Relaxed structures from a DFT study of the reaction In(CH3)2* → InCH3* + CH3* (decomposition of an adsorbed fragment; the group's CH3 moves to a surface Ge atom that is three or more bonds from its site, and its In atom bonds to a surface Ge atom that is two bonds from its site) at the two atoms of one dimer (Ge-In(CH3)2 and Ge-CH3) on otherwise clean Si(001)-2×1, with its top layer of Ge

They can include metastable forms and reference structures, such as a clean host or a free molecule. Learned potentials proposed many of the starting structures, and made any amorphous part.

A slab (C3Ge16H41InSi96), relaxed in r2SCAN+rVV10 with the first 64 atoms held:
157
Lattice="15.3748 0 0 0 15.3748 0 0 0 27.5" pbc="T T F"
H 1.922 0.789 6
H 5.766 0.789 6
H 9.609 0.789 6
H 13.453 0.789 6
H 1.922 3.055 6
H 5.766 3.055 6
H 9.609 3.055 6
H 13.453 3.055 6
H 1.922 4.633 6
H 5.766 4.633 6
H 9.609 4.633 6
H 13.453 4.633 6
H 1.922 6.899 6
H 5.766 6.899 6
H 9.609 6.899 6
H 13.453 6.899 6
H 1.922 8.476 6
H 5.766 8.476 6
H 9.609 8.476 6
H 13.453 8.476 6
H 1.922 10.742 6
H 5.766 10.742 6
H 9.609 10.742 6
H 13.453 10.742 6
H 1.922 12.32 6
H 5.766 12.32 6
H 9.609 12.32 6
H 13.453 12.32 6
H 1.922 14.586 6
H 5.766 14.586 6
H 9.609 14.586 6
H 13.453 14.586 6
Si 1.922 1.922 6.968
Si 5.766 1.922 6.968
Si 9.609 1.922 6.968
Si 13.453 1.922 6.968
Si 1.922 5.766 6.968
Si 5.766 5.766 6.968
Si 9.609 5.766 6.968
Si 13.453 5.766 6.968
Si 1.922 9.609 6.968
Si 5.766 9.609 6.968
Si 9.609 9.609 6.968
Si 13.453 9.609 6.968
Si 1.922 13.453 6.968
Si 5.766 13.453 6.968
Si 9.609 13.453 6.968
Si 13.453 13.453 6.968
Si 0 1.922 8.327
Si 3.844 1.922 8.327
Si 7.687 1.922 8.327
Si 11.531 1.922 8.327
Si 0 5.766 8.327
Si 3.844 5.766 8.327
Si 7.687 5.766 8.327
Si 11.531 5.766 8.327
Si 0 9.609 8.327
Si 3.844 9.609 8.327
Si 7.687 9.609 8.327
Si 11.531 9.609 8.327
Si 0 13.453 8.327
Si 3.844 13.453 8.327
Si 7.687 13.453 8.327
Si 11.531 13.453 8.327
Si 15.315 -0.001 9.692
Si 3.892 3.849 9.692
Si 7.673 3.843 9.678
Si 11.548 3.845 9.689
Si 15.339 3.844 9.687
Si 3.886 7.683 9.67
Si 7.659 7.685 9.678
Si 11.557 7.676 9.666
Si 15.331 7.686 9.682
Si 3.894 11.533 9.686
Si 7.679 11.538 9.675
Si 11.572 11.544 9.67
Si 15.351 11.531 9.687
Si 3.865 15.372 9.702
Si 7.647 15.373 9.693
Si 11.529 15.372 9.696
Si 1.925 7.687 10.934
Si 9.617 7.673 10.944
Si 1.924 3.837 10.963
Si 9.603 3.859 10.991
Si 1.935 11.533 10.968
Si 9.634 11.559 10.951
Si 1.89 15.371 10.977
Si 9.582 15.353 11.003
Si 5.799 3.842 11.121
Si 13.446 3.834 11.116
Si 5.765 7.685 11.109
Si 13.436 7.685 11.11
Si 5.794 11.549 11.106
Si 13.459 11.545 11.107
Si 5.758 15.364 11.141
Si 13.419 15.369 11.132
Si 9.699 9.614 12.195
Si 1.924 1.923 12.319
Si 9.605 1.925 12.304
Si 1.979 5.781 12.278
Si 9.602 5.786 12.327
Si 2.009 9.587 12.287
Si 1.925 13.446 12.327
Si 9.572 13.435 12.357
Si 5.794 1.924 12.522
Si 13.42 1.921 12.527
Si 5.794 5.764 12.516
Si 13.352 5.761 12.501
Si 5.814 9.623 12.467
Si 13.368 9.617 12.482
Si 13.411 13.446 12.534
Si 5.819 13.444 12.552
Si 7.874 9.609 13.587
Si 0.016 5.728 13.702
Si 0.028 9.659 13.689
Si 0.05 1.78 13.8
Si 7.778 1.797 13.817
Si 3.792 2.039 13.791
Si 11.43 2.035 13.815
Si 3.792 5.656 13.769
Si 11.382 5.704 13.838
Si 3.835 9.708 13.773
Si 11.401 9.711 13.79
Si 3.802 13.324 13.794
Si 11.427 13.28 13.836
Si 0.047 13.591 13.805
Si 7.756 5.888 13.852
Si 7.787 13.494 13.893
Ge 1.032 3.772 14.617
Ge 8.661 3.838 14.647
Ge 0.933 7.697 14.6
Ge 1.042 11.605 14.629
Ge 10.575 15.344 14.615
Ge 2.931 15.366 14.611
Ge 3.41 7.681 14.973
Ge 10.874 7.728 15.017
Ge 8.437 11.45 15.012
Ge 8.343 7.847 15.154
Ge 0.542 0 15.398
Ge 3.4 3.853 15.393
Ge 11.036 3.85 15.412
Ge 3.421 11.511 15.395
Ge 11.002 11.479 15.428
Ge 8.207 15.368 15.415
C 11.631 7.742 16.839
H 12.719 7.688 16.778
C 3.832 7.636 16.889
In 7.442 9.835 16.868
H 4.909 7.494 16.989
H 11.351 8.665 17.347
H 3.323 6.799 17.365
H 11.262 6.884 17.401
H 3.544 8.571 17.367
H 5.333 10.16 18.563
C 6.286 9.648 18.697
H 6.117 8.603 18.948
H 6.84 10.136 19.499

A slab (C3Ge16H43InSi96), relaxed in r2SCAN+rVV10 with the first 64 atoms held:
159
Lattice="15.3748 0 0 0 15.3748 0 0 0 27.5" pbc="T T F"
H 1.922 0.789 6
H 5.766 0.789 6
H 9.609 0.789 6
H 13.453 0.789 6
H 1.922 3.055 6
H 5.766 3.055 6
H 9.609 3.055 6
H 13.453 3.055 6
H 1.922 4.633 6
H 5.766 4.633 6
H 9.609 4.633 6
H 13.453 4.633 6
H 1.922 6.899 6
H 5.766 6.899 6
H 9.609 6.899 6
H 13.453 6.899 6
H 1.922 8.476 6
H 5.766 8.476 6
H 9.609 8.476 6
H 13.453 8.476 6
H 1.922 10.742 6
H 5.766 10.742 6
H 9.609 10.742 6
H 13.453 10.742 6
H 1.922 12.32 6
H 5.766 12.32 6
H 9.609 12.32 6
H 13.453 12.32 6
H 1.922 14.586 6
H 5.766 14.586 6
H 9.609 14.586 6
H 13.453 14.586 6
Si 1.922 1.922 6.968
Si 5.766 1.922 6.968
Si 9.609 1.922 6.968
Si 13.453 1.922 6.968
Si 1.922 5.766 6.968
Si 5.766 5.766 6.968
Si 9.609 5.766 6.968
Si 13.453 5.766 6.968
Si 1.922 9.609 6.968
Si 5.766 9.609 6.968
Si 9.609 9.609 6.968
Si 13.453 9.609 6.968
Si 1.922 13.453 6.968
Si 5.766 13.453 6.968
Si 9.609 13.453 6.968
Si 13.453 13.453 6.968
Si 0 1.922 8.327
Si 3.844 1.922 8.327
Si 7.687 1.922 8.327
Si 11.531 1.922 8.327
Si 0 5.766 8.327
Si 3.844 5.766 8.327
Si 7.687 5.766 8.327
Si 11.531 5.766 8.327
Si 0 9.609 8.327
Si 3.844 9.609 8.327
Si 7.687 9.609 8.327
Si 11.531 9.609 8.327
Si 0 13.453 8.327
Si 3.844 13.453 8.327
Si 7.687 13.453 8.327
Si 11.531 13.453 8.327
Si 3.868 0.002 9.692
Si 7.643 0.001 9.691
Si 11.534 0.004 9.688
Si 15.325 0.001 9.683
Si 3.891 3.838 9.678
Si 7.671 3.84 9.676
Si 11.584 3.835 9.675
Si 15.359 3.843 9.688
Si 3.863 7.691 9.681
Si 7.65 7.69 9.682
Si 11.561 7.695 9.669
Si 15.332 7.688 9.683
Si 3.893 11.53 9.688
Si 7.667 11.531 9.684
Si 11.559 11.527 9.694
Si 15.349 11.53 9.691
Si 9.634 3.825 10.941
Si 9.615 7.712 10.942
Si 1.901 -0.001 10.961
Si 9.585 0.01 10.989
Si 1.946 3.843 10.964
Si 1.906 7.688 10.963
Si 1.939 11.532 10.964
Si 9.607 11.515 10.985
Si 5.754 0.003 11.138
Si 13.425 0.003 11.112
Si 5.783 3.828 11.107
Si 13.469 3.843 11.121
Si 5.749 7.698 11.109
Si 13.438 7.691 11.113
Si 5.788 11.532 11.129
Si 13.456 11.526 11.128
Si 9.677 5.769 12.196
Si 1.915 1.919 12.298
Si 9.547 1.938 12.323
Si 1.937 5.766 12.3
Si 1.914 9.609 12.301
Si 9.579 9.591 12.321
Si 1.918 13.454 12.301
Si 9.564 13.451 12.295
Si 5.783 1.927 12.542
Si 13.448 1.92 12.518
Si 5.775 5.763 12.466
Si 13.466 5.768 12.508
Si 5.771 9.604 12.528
Si 13.435 9.603 12.529
Si 5.781 13.453 12.532
Si 13.451 13.46 12.512
Si 7.84 5.775 13.588
Si 11.441 5.777 13.731
Si 0.07 1.789 13.798
Si 3.769 2.045 13.784
Si 11.427 1.97 13.773
Si 3.799 5.635 13.785
Si 0.085 5.894 13.788
Si 0.065 9.474 13.795
Si 7.76 9.574 13.827
Si 11.411 9.595 13.781
Si 3.768 9.74 13.787
Si 3.771 13.324 13.788
Si 11.433 13.414 13.76
Si 7.779 13.522 13.814
Si 0.069 13.582 13.795
Si 7.762 1.877 13.87
Ge 0.937 3.842 14.601
Ge 2.925 7.684 14.598
Ge 0.925 11.527 14.602
Ge 2.909 15.373 14.604
Ge 10.458 0.001 14.664
Ge 10.786 3.894 15.029
Ge 10.791 11.516 15.049
Ge 8.281 3.919 15.064
Ge 8.329 7.596 15.096
Ge 10.838 7.659 15.055
Ge 8.293 11.547 15.064
Ge 3.324 3.838 15.391
Ge 0.542 7.681 15.404
Ge 3.307 11.532 15.399
Ge 0.526 15.372 15.41
Ge 8.095 15.37 15.402
H 11.393 3.879 16.442
H 11.394 11.556 16.464
In 7.225 5.749 16.706
H 12.691 7.646 16.802
C 11.603 7.629 16.867
H 6.515 11.544 16.878
C 7.605 11.539 16.905
H 4.685 6.44 17.332
H 11.288 6.722 17.383
H 11.262 8.501 17.425
H 7.948 10.643 17.421
H 7.955 12.425 17.434
C 5.441 5.922 17.925
H 5.071 4.94 18.207
H 5.669 6.516 18.81

A slab (C3Ge16H41InSi96), relaxed in r2SCAN+rVV10 with the first 64 atoms held:
157
Lattice="15.3748 0 0 0 15.3748 0 0 0 27.5" pbc="T T F"
H 1.922 0.789 6
H 5.766 0.789 6
H 9.609 0.789 6
H 13.453 0.789 6
H 1.922 3.055 6
H 5.766 3.055 6
H 9.609 3.055 6
H 13.453 3.055 6
H 1.922 4.633 6
H 5.766 4.633 6
H 9.609 4.633 6
H 13.453 4.633 6
H 1.922 6.899 6
H 5.766 6.899 6
H 9.609 6.899 6
H 13.453 6.899 6
H 1.922 8.476 6
H 5.766 8.476 6
H 9.609 8.476 6
H 13.453 8.476 6
H 1.922 10.742 6
H 5.766 10.742 6
H 9.609 10.742 6
H 13.453 10.742 6
H 1.922 12.32 6
H 5.766 12.32 6
H 9.609 12.32 6
H 13.453 12.32 6
H 1.922 14.586 6
H 5.766 14.586 6
H 9.609 14.586 6
H 13.453 14.586 6
Si 1.922 1.922 6.968
Si 5.766 1.922 6.968
Si 9.609 1.922 6.968
Si 13.453 1.922 6.968
Si 1.922 5.766 6.968
Si 5.766 5.766 6.968
Si 9.609 5.766 6.968
Si 13.453 5.766 6.968
Si 1.922 9.609 6.968
Si 5.766 9.609 6.968
Si 9.609 9.609 6.968
Si 13.453 9.609 6.968
Si 1.922 13.453 6.968
Si 5.766 13.453 6.968
Si 9.609 13.453 6.968
Si 13.453 13.453 6.968
Si 0 1.922 8.327
Si 3.844 1.922 8.327
Si 7.687 1.922 8.327
Si 11.531 1.922 8.327
Si 0 5.766 8.327
Si 3.844 5.766 8.327
Si 7.687 5.766 8.327
Si 11.531 5.766 8.327
Si 0 9.609 8.327
Si 3.844 9.609 8.327
Si 7.687 9.609 8.327
Si 11.531 9.609 8.327
Si 0 13.453 8.327
Si 3.844 13.453 8.327
Si 7.687 13.453 8.327
Si 11.531 13.453 8.327
Si 3.866 0.002 9.69
Si 7.644 0.001 9.691
Si 11.531 0.004 9.691
Si 15.326 0.001 9.682
Si 3.892 3.838 9.678
Si 7.673 3.839 9.678
Si 11.583 3.834 9.676
Si 15.361 3.843 9.687
Si 3.861 7.691 9.678
Si 7.65 7.69 9.681
Si 11.561 7.696 9.67
Si 15.334 7.688 9.681
Si 3.893 11.53 9.688
Si 7.669 11.531 9.686
Si 11.558 11.527 9.695
Si 15.35 11.53 9.69
Si 9.636 3.819 10.948
Si 9.616 7.714 10.945
Si 1.901 -0.001 10.961
Si 9.583 0.01 10.997
Si 1.947 3.843 10.964
Si 1.907 7.688 10.962
Si 1.939 11.532 10.964
Si 9.608 11.521 10.992
Si 5.751 0.003 11.134
Si 13.426 0.002 11.111
Si 5.783 3.828 11.107
Si 13.471 3.842 11.118
Si 5.745 7.698 11.103
Si 13.44 7.691 11.11
Si 5.788 11.532 11.128
Si 13.458 11.526 11.126
Si 9.675 5.765 12.196
Si 1.916 1.92 12.298
Si 9.542 1.939 12.342
Si 1.938 5.767 12.3
Si 1.915 9.609 12.3
Si 9.575 9.599 12.326
Si 1.918 13.454 12.301
Si 9.559 13.451 12.312
Si 5.78 1.925 12.54
Si 13.456 1.92 12.515
Si 5.77 5.766 12.461
Si 13.473 5.766 12.503
Si 5.767 9.601 12.523
Si 13.441 9.602 12.524
Si 5.776 13.455 12.528
Si 13.457 13.459 12.509
Si 7.834 5.781 13.583
Si 11.452 5.781 13.726
Si 0.073 1.787 13.799
Si 3.768 2.045 13.783
Si 11.444 1.968 13.78
Si 3.799 5.636 13.785
Si 0.088 5.893 13.788
Si 0.067 9.472 13.794
Si 7.751 9.568 13.825
Si 11.423 9.593 13.778
Si 3.767 9.739 13.787
Si 3.771 13.324 13.788
Si 11.449 13.41 13.767
Si 7.765 13.537 13.817
Si 0.071 13.582 13.795
Si 7.748 1.86 13.876
Ge 0.939 3.841 14.603
Ge 2.924 7.683 14.599
Ge 0.925 11.526 14.602
Ge 2.91 15.372 14.605
Ge 10.48 0 14.666
Ge 10.756 3.894 15.001
Ge 10.839 7.658 15.049
Ge 10.769 11.514 15.03
Ge 8.241 3.917 15.057
Ge 8.328 7.594 15.096
Ge 8.253 11.55 15.057
Ge 3.327 3.838 15.391
Ge 0.541 7.68 15.405
Ge 3.308 11.531 15.398
Ge 0.527 15.37 15.411
Ge 8.105 15.368 15.415
In 7.211 5.756 16.709
H 12.694 7.649 16.795
C 11.605 7.624 16.86
H 6.479 11.541 16.873
C 7.57 11.533 16.899
H 4.674 6.43 17.378
H 11.296 6.711 17.369
H 11.258 8.49 17.422
H 7.912 10.633 17.409
H 7.923 12.415 17.432
C 5.451 5.932 17.96
H 5.1 4.949 18.266
H 5.691 6.54 18.832
